Relaxed structures from a DFT study of trimethyl(pyrrolidino)silane adsorbed on Si(100)-(2×1), with one OH and one H on each dimer, and every OH on the same side of the row

They can include metastable forms and reference structures, such as a clean host or a free molecule. Learned potentials proposed many of the starting structures, and made any amorphous part.

A slab (C7H41NO4Si57), relaxed in r2SCAN+rVV10 with the first 32 atoms held:
110
Lattice="10.8715 0 0 0 10.8715 0 0 0 35" pbc="T T F"
H 0.806 0.806 5.006
H 6.239 0.804 5
H 1.912 1.912 5.006
H 7.35 1.914 5
H 3.524 3.524 5.006
H 8.957 3.522 5
H 4.63 4.63 5.006
H 10.068 4.632 5
H 0.804 6.239 5
H 6.242 6.242 5.006
H 7.348 7.348 5.006
H 1.914 7.35 5
H 3.522 8.957 5
H 8.959 8.959 5.006
H 4.632 10.068 5
H 10.066 10.066 5.006
Si 0 0 5.928
Si 5.436 0 5.928
Si 2.718 2.718 5.928
Si 8.154 2.718 5.928
Si 0 5.436 5.928
Si 5.436 5.436 5.928
Si 2.718 8.154 5.928
Si 8.154 8.154 5.928
Si 4.077 1.359 7.287
Si 9.513 1.359 7.287
Si 1.359 4.077 7.287
Si 6.795 4.077 7.287
Si 4.077 6.795 7.287
Si 9.513 6.795 7.287
Si 1.359 9.513 7.287
Si 6.795 9.513 7.287
Si 8.134 0.024 8.644
Si 5.463 2.708 8.644
Si 10.847 2.739 8.643
Si 8.162 5.412 8.645
Si 2.697 5.463 8.645
Si 0.033 8.138 8.644
Si 5.41 8.174 8.646
Si 2.735 10.837 8.642
Si 1.348 1.341 9.913
Si 4.092 4.098 9.925
Si 6.771 6.782 9.932
Si 9.528 9.524 9.921
Si 6.801 1.369 10.075
Si 9.503 4.075 10.074
Si 1.372 6.808 10.084
Si 4.065 9.498 10.085
Si 2.752 2.68 11.183
Si 8.189 8.12 11.198
Si 10.867 0.008 11.279
Si 5.406 5.461 11.308
Si 0.004 5.436 11.444
Si 5.436 10.87 11.445
Si 8.155 2.72 11.492
Si 2.729 8.142 11.526
Si 1.448 3.977 12.603
Si 6.88 9.419 12.622
Si 4.017 1.417 12.708
Si 6.723 4.149 12.741
Si 9.456 6.849 12.718
Si 9.575 1.308 12.786
Si 1.293 9.585 12.754
Si 4.121 6.727 12.872
Si 2.219 0.526 13.937
Si 0.537 2.268 13.935
Si 4.928 3.208 13.933
Si 7.663 5.94 13.943
Si 10.353 8.655 13.935
Si 8.613 10.333 13.91
Si 3.134 4.845 13.985
Si 6 7.699 13.962
H 2.608 0.202 15.342
H 5.314 2.799 15.32
H 8.043 5.587 15.347
O 2.391 4.947 15.45
H 10.661 8.289 15.352
O 7.955 10.59 15.435
O 0.213 2.84 15.462
O 5.774 8.303 15.5
H 0.812 3.571 15.691
H 6.349 9.056 15.695
H 2.219 7.735 15.753
H 8.486 0.228 16.053
H 2.859 5.238 16.323
H 5.061 5.606 16.277
H 3.668 8.528 16.382
C 2.648 8.229 16.629
H 2.064 9.134 16.815
H 4.357 3.034 17.35
C 4.935 5.741 17.361
H 6.494 4.228 17.6
H 0.43 6.006 17.598
H 5.346 6.724 17.596
N 3.49 5.639 17.706
C 5.619 4.609 18.127
Si 2.586 7.103 18.102
C 4.505 3.577 18.287
H 2.346 3.962 18.325
C 0.839 6.553 18.452
C 3.292 4.45 18.57
H 0.197 7.421 18.621
H 4.694 2.851 19.078
H 5.943 4.963 19.11
H 0.767 5.913 19.334
H 4.363 8.246 19.413
H 3.263 4.727 19.634
C 3.334 7.931 19.604
H 2.766 8.825 19.874
H 3.34 7.271 20.474

A slab (C7H41NO4Si57), relaxed in r2SCAN+rVV10 with the first 32 atoms held:
110
Lattice="10.8715 0 0 0 10.8715 0 0 0 35" pbc="T T F"
H 0.806 0.806 5.006
H 6.239 0.804 5
H 1.912 1.912 5.006
H 7.35 1.914 5
H 3.524 3.524 5.006
H 8.957 3.522 5
H 4.63 4.63 5.006
H 10.068 4.632 5
H 0.804 6.239 5
H 6.242 6.242 5.006
H 7.348 7.348 5.006
H 1.914 7.35 5
H 3.522 8.957 5
H 8.959 8.959 5.006
H 4.632 10.068 5
H 10.066 10.066 5.006
Si 0 0 5.928
Si 5.436 0 5.928
Si 2.718 2.718 5.928
Si 8.154 2.718 5.928
Si 0 5.436 5.928
Si 5.436 5.436 5.928
Si 2.718 8.154 5.928
Si 8.154 8.154 5.928
Si 4.077 1.359 7.287
Si 9.513 1.359 7.287
Si 1.359 4.077 7.287
Si 6.795 4.077 7.287
Si 4.077 6.795 7.287
Si 9.513 6.795 7.287
Si 1.359 9.513 7.287
Si 6.795 9.513 7.287
Si 8.134 0.024 8.644
Si 5.463 2.708 8.643
Si 10.847 2.738 8.643
Si 8.162 5.411 8.645
Si 2.697 5.462 8.645
Si 0.033 8.138 8.643
Si 5.41 8.174 8.646
Si 2.736 10.837 8.641
Si 1.348 1.341 9.913
Si 4.092 4.098 9.925
Si 6.772 6.782 9.932
Si 9.529 9.524 9.92
Si 6.801 1.368 10.074
Si 9.503 4.075 10.073
Si 1.373 6.808 10.084
Si 4.065 9.498 10.085
Si 2.753 2.68 11.183
Si 8.189 8.12 11.197
Si 10.868 0.007 11.279
Si 5.407 5.461 11.308
Si 0.004 5.436 11.444
Si 5.436 10.87 11.445
Si 8.155 2.72 11.492
Si 2.73 8.141 11.527
Si 1.449 3.977 12.603
Si 6.88 9.419 12.621
Si 4.018 1.416 12.707
Si 6.724 4.148 12.741
Si 9.456 6.849 12.718
Si 9.575 1.308 12.785
Si 1.294 9.585 12.754
Si 4.121 6.726 12.872
Si 2.219 0.525 13.936
Si 0.537 2.267 13.935
Si 4.929 3.207 13.931
Si 7.663 5.939 13.942
Si 10.353 8.655 13.935
Si 8.613 10.333 13.909
Si 3.136 4.844 13.984
Si 6.001 7.699 13.961
H 2.609 0.202 15.342
H 5.316 2.797 15.318
H 8.043 5.587 15.347
O 2.394 4.944 15.449
H 10.661 8.289 15.352
O 7.954 10.589 15.434
O 0.212 2.839 15.461
O 5.778 8.304 15.499
H 0.812 3.569 15.691
H 2.23 7.732 15.742
H 6.354 9.058 15.694
H 8.484 0.227 16.052
H 2.864 5.234 16.322
H 5.065 5.627 16.272
H 3.674 8.528 16.38
C 2.652 8.226 16.621
H 2.065 9.13 16.804
H 4.354 3.037 17.335
C 4.94 5.746 17.358
H 6.495 4.225 17.569
H 0.437 5.994 17.566
H 5.351 6.727 17.606
N 3.496 5.639 17.704
C 5.627 4.606 18.109
Si 2.583 7.1 18.092
C 4.512 3.576 18.273
H 2.354 3.965 18.332
C 0.834 6.542 18.424
C 3.303 4.451 18.569
H 0.187 7.408 18.587
H 4.705 2.846 19.059
H 5.963 4.95 19.091
H 0.756 5.902 19.305
H 4.343 8.245 19.424
H 3.284 4.726 19.634
C 3.312 7.93 19.602
H 2.74 8.824 19.864
H 3.307 7.271 20.473

A slab (C7H41NO4Si57), relaxed in r2SCAN+rVV10 with the first 32 atoms held:
110
Lattice="10.8715 0 0 0 10.8715 0 0 0 35" pbc="T T F"
H 0.806 0.806 5.006
H 6.239 0.804 5
H 1.912 1.912 5.006
H 7.35 1.914 5
H 3.524 3.524 5.006
H 8.957 3.522 5
H 4.63 4.63 5.006
H 10.068 4.632 5
H 0.804 6.239 5
H 6.242 6.242 5.006
H 7.348 7.348 5.006
H 1.914 7.35 5
H 3.522 8.957 5
H 8.959 8.959 5.006
H 4.632 10.068 5
H 10.066 10.066 5.006
Si 0 0 5.928
Si 5.436 0 5.928
Si 2.718 2.718 5.928
Si 8.154 2.718 5.928
Si 0 5.436 5.928
Si 5.436 5.436 5.928
Si 2.718 8.154 5.928
Si 8.154 8.154 5.928
Si 4.077 1.359 7.287
Si 9.513 1.359 7.287
Si 1.359 4.077 7.287
Si 6.795 4.077 7.287
Si 4.077 6.795 7.287
Si 9.513 6.795 7.287
Si 1.359 9.513 7.287
Si 6.795 9.513 7.287
Si 8.135 0.024 8.644
Si 5.464 2.705 8.643
Si 10.846 2.739 8.642
Si 8.165 5.411 8.646
Si 2.697 5.463 8.644
Si 0.03 8.139 8.644
Si 5.411 8.173 8.645
Si 2.736 10.839 8.642
Si 1.347 1.343 9.913
Si 4.091 4.095 9.921
Si 6.776 6.783 9.931
Si 9.526 9.524 9.924
Si 6.803 1.368 10.076
Si 9.506 4.075 10.077
Si 1.369 6.806 10.083
Si 4.068 9.499 10.082
Si 2.747 2.687 11.185
Si 8.184 8.124 11.205
Si 10.869 0.007 11.278
Si 5.415 5.45 11.296
Si 5.439 10.868 11.445
Si 8.158 2.719 11.494
Si 0.006 5.435 11.452
Si 2.728 8.142 11.516
Si 1.456 3.983 12.621
Si 6.878 9.422 12.639
Si 4.015 1.417 12.696
Si 6.726 4.146 12.745
Si 9.453 6.85 12.72
Si 9.58 1.307 12.786
Si 4.126 6.721 12.84
Si 1.295 9.584 12.752
Si 2.225 0.523 13.933
Si 0.542 2.264 13.939
Si 4.93 3.196 13.929
Si 7.659 5.944 13.947
Si 10.355 8.654 13.934
Si 8.618 10.338 13.92
Si 3.158 4.859 13.984
Si 5.978 7.691 13.954
H 2.623 0.199 15.335
H 5.307 2.754 15.306
H 10.671 8.285 15.347
H 8.042 5.593 15.351
O 7.978 10.606 15.447
O 0.21 2.821 15.472
O 2.437 5.015 15.455
O 5.666 8.265 15.489
H 0.799 3.551 15.719
H 6.239 9.001 15.743
H 2.38 8.046 15.817
H 8.495 0.289 16.039
H 2.88 5.383 16.299
H 5.563 4.696 16.611
C 2.458 8.453 16.829
H 0.289 5.957 16.904
H 3.461 8.871 16.935
H 1.742 9.275 16.907
H 4.078 3.067 17.306
H 4.993 6.923 17.271
C 5.362 4.792 17.68
N 3.255 5.84 17.829
C 0.393 6.424 17.886
C 4.692 6.138 17.964
H 10.509 7.21 17.959
C 4.323 3.739 18.13
Si 2.097 7.147 18.101
H 2.147 4.086 18.248
H 6.318 4.695 18.196
C 3.086 4.56 18.537
H 0.163 5.676 18.649
H 4.679 3.126 18.957
H 4.923 6.466 18.989
H 3.072 4.712 19.627
C 2.296 7.844 19.827
H 3.283 8.29 19.97
H 1.556 8.628 20.009
H 2.158 7.08 20.595

A slab (C7H41NO4Si57), relaxed in r2SCAN+rVV10 with the first 32 atoms held:
110
Lattice="10.8715 0 0 0 10.8715 0 0 0 35" pbc="T T F"
H 0.806 0.806 5.006
H 6.239 0.804 5
H 1.912 1.912 5.006
H 7.35 1.914 5
H 3.524 3.524 5.006
H 8.957 3.522 5
H 4.63 4.63 5.006
H 10.068 4.632 5
H 0.804 6.239 5
H 6.242 6.242 5.006
H 7.348 7.348 5.006
H 1.914 7.35 5
H 3.522 8.957 5
H 8.959 8.959 5.006
H 4.632 10.068 5
H 10.066 10.066 5.006
Si 0 0 5.928
Si 5.436 0 5.928
Si 2.718 2.718 5.928
Si 8.154 2.718 5.928
Si 0 5.436 5.928
Si 5.436 5.436 5.928
Si 2.718 8.154 5.928
Si 8.154 8.154 5.928
Si 4.077 1.359 7.287
Si 9.513 1.359 7.287
Si 1.359 4.077 7.287
Si 6.795 4.077 7.287
Si 4.077 6.795 7.287
Si 9.513 6.795 7.287
Si 1.359 9.513 7.287
Si 6.795 9.513 7.287
Si 8.13 0.025 8.641
Si 5.459 2.701 8.644
Si 10.848 2.74 8.644
Si 8.173 5.412 8.646
Si 2.696 5.46 8.642
Si 0.024 8.135 8.643
Si 5.411 8.177 8.643
Si 2.735 10.849 8.646
Si 1.352 1.356 9.927
Si 4.08 4.087 9.921
Si 6.785 6.791 9.922
Si 9.513 9.518 9.917
Si 6.799 1.365 10.078
Si 9.51 4.072 10.081
Si 1.362 6.797 10.078
Si 4.075 9.511 10.08
Si 2.737 2.707 11.226
Si 8.168 8.138 11.222
Si 5.434 5.437 11.26
Si 10.862 10.87 11.255
Si 5.441 0.002 11.466
Si 8.157 2.713 11.491
Si 0.006 5.43 11.466
Si 2.723 8.148 11.483
Si 4.018 1.426 12.721
Si 1.442 3.997 12.695
Si 6.726 4.145 12.736
Si 9.446 6.851 12.714
Si 6.873 9.432 12.688
Si 1.29 9.577 12.721
Si 9.575 1.283 12.763
Si 4.144 6.727 12.761
Si 2.22 0.501 13.917
Si 0.514 2.226 13.945
Si 4.932 3.219 13.946
Si 7.656 5.94 13.941
Si 10.37 8.639 13.927
Si 3.202 4.92 13.962
Si 5.956 7.667 13.95
Si 8.639 10.332 13.954
H 2.591 0.097 15.303
H 5.309 2.845 15.342
H 8.032 5.581 15.342
H 10.721 8.245 15.324
O 0.049 2.687 15.476
O 2.648 5.256 15.499
O 5.525 8.138 15.488
O 8.057 10.625 15.492
H 6.053 8.862 15.845
H 0.615 3.349 15.887
H 2.961 6.066 15.916
H 2.491 8.562 15.978
H 8.699 0.103 16.121
H 4.724 0.167 16.277
H 0.246 10.792 16.291
H 2.804 2.087 16.422
C 2.421 8.412 17.059
H 1.677 7.634 17.255
C 4.505 0.159 17.359
H 6.041 1.71 17.448
H 3.393 8.055 17.409
C 0.235 10.57 17.361
C 2.85 1.781 17.484
H 10.367 9.785 17.546
N 3.082 0.353 17.594
H 4.34 3.37 17.653
H 4.846 10.072 17.757
H 10.784 0.602 17.885
H 1.904 2.072 17.946
Si 1.924 9.993 17.938
C 5.187 1.364 18.034
C 4.075 2.433 18.145
H 5.554 1.09 19.024
H 3.864 2.655 19.192
C 1.822 9.625 19.771
H 1.095 8.837 19.987
H 2.79 9.296 20.159
H 1.528 10.514 20.334
